Relaxed crystal structures

FeF2 (Pbca), relaxed in PBE:
{"group": "Pbca", "cell": {"a": 5.107, "b": 5.291, "c": 5.159}, "sites": [["Fe", "4a", 0, 0, 0], ["F", "8c", 0.1743, 0.1538, 0.3523]]}

MnF2 (Pa-3), relaxed in PBE:
{"group": "Pa-3", "cell": {"a": 5.287}, "sites": [["Mn", "4a", 0, 0, 0], ["F", "8c", 0.3372, 0.3372, 0.3372]]}

FeF2 (Pbcn), relaxed in PBE:
{"group": "Pbcn", "cell": {"a": 4.997, "b": 5.801, "c": 4.979}, "sites": [["Fe", "4c", 0, 0.1141, 0.25], ["F", "8d", 0.2537, 0.361, 0.4007]]}

FeF2 (Cm), relaxed in PBE:
{"group": "Cm", "cell": {"a": 9.981, "b": 6.112, "c": 6.505, "beta": 123.47}, "sites": [["Fe", "2a", 0, 0, 0], ["Fe", "2a", 0.0282, 0, 0.5215], ["Fe", "4b", 0.2435, 0.2322, 0.5239], ["F", "2a", 0.2537, 0, 0.302], ["F", "2a", 0.2736, 0, 0.7823], ["F", "2a", 0.7463, 0, 0.724], ["F", "2a", 0.7758, 0, 0.3455], ["F", "4b", 0.0027, 0.2165, 0.2501], ["F", "4b", 0.4962, 0.2863, 0.7529]]}

Fe2F5 (C2/c), relaxed in PBE:
{"group": "C2/c", "cell": {"a": 12.913, "b": 4.992, "c": 5.655, "beta": 104.7}, "sites": [["Fe", "8f", 0.1444, 0.2576, 0.3005], ["F", "4e", 0, 0.1108, 0.25], ["F", "8f", 0.1124, 0.445, 0.9842], ["F", "8f", 0.3002, 0.446, 0.3609]]}

Na2Fe3F8 (R3m), relaxed in PBE:
{"group": "R3m", "cell": {"a": 5.947, "c": 16.772}, "sites": [["Na", "3a", 0, 0, 0.16], ["Na", "3a", 0, 0, 0.853], ["Fe", "9b", 0.4827, 0.5173, 0.0127], ["F", "3a", 0, 0, 0.434], ["F", "3a", 0, 0, 0.619], ["F", "9b", 0.1774, 0.8226, 0.9342], ["F", "9b", 0.8236, 0.1764, 0.0796]]}

FeF2 (P31m), relaxed in PBE:
{"group": "P31m", "cell": {"a": 5.292, "c": 5.452}, "sites": [["Fe", "3c", 0.2886, 0, 0], ["F", "1a", 0, 0, 0.2621], ["F", "2b", "1/3", "2/3", 0.1713], ["F", "3c", 0.6543, 0, 0.7966]]}

NaFe2F5 (P21/m), relaxed in PBE:
{"group": "P2_1/m", "cell": {"a": 3.16, "b": 12.07, "c": 5.435, "beta": 106.03}, "sites": [["Na", "2e", 0.0382, 0.25, 0.4218], ["Fe", "4f", 0.3058, 0.0911, 0.9269], ["F", "2e", 0.3816, 0.25, 0.0878], ["F", "4f", 0.073, 0.5681, 0.8086], ["F", "4f", 0.3285, 0.6344, 0.3112]]}

Fe5F12 (C2/m), relaxed in PBE:
{"group": "I2/m", "cell": {"a": 5.173, "b": 9.203, "c": 9.614, "beta": 92.66}, "sites": [["Fe", "2a", 0, 0, 0], ["Fe", "8j", -0.0106, 0.3261, 0.2482], ["F", "4i", 0.3138, 0, 0.1264], ["F", "8j", 0.8268, 0.1622, 0.1263], ["F", "4i", 0.869, 0.5, 0.1531], ["F", "8j", 0.3159, 0.3097, 0.1383]]}
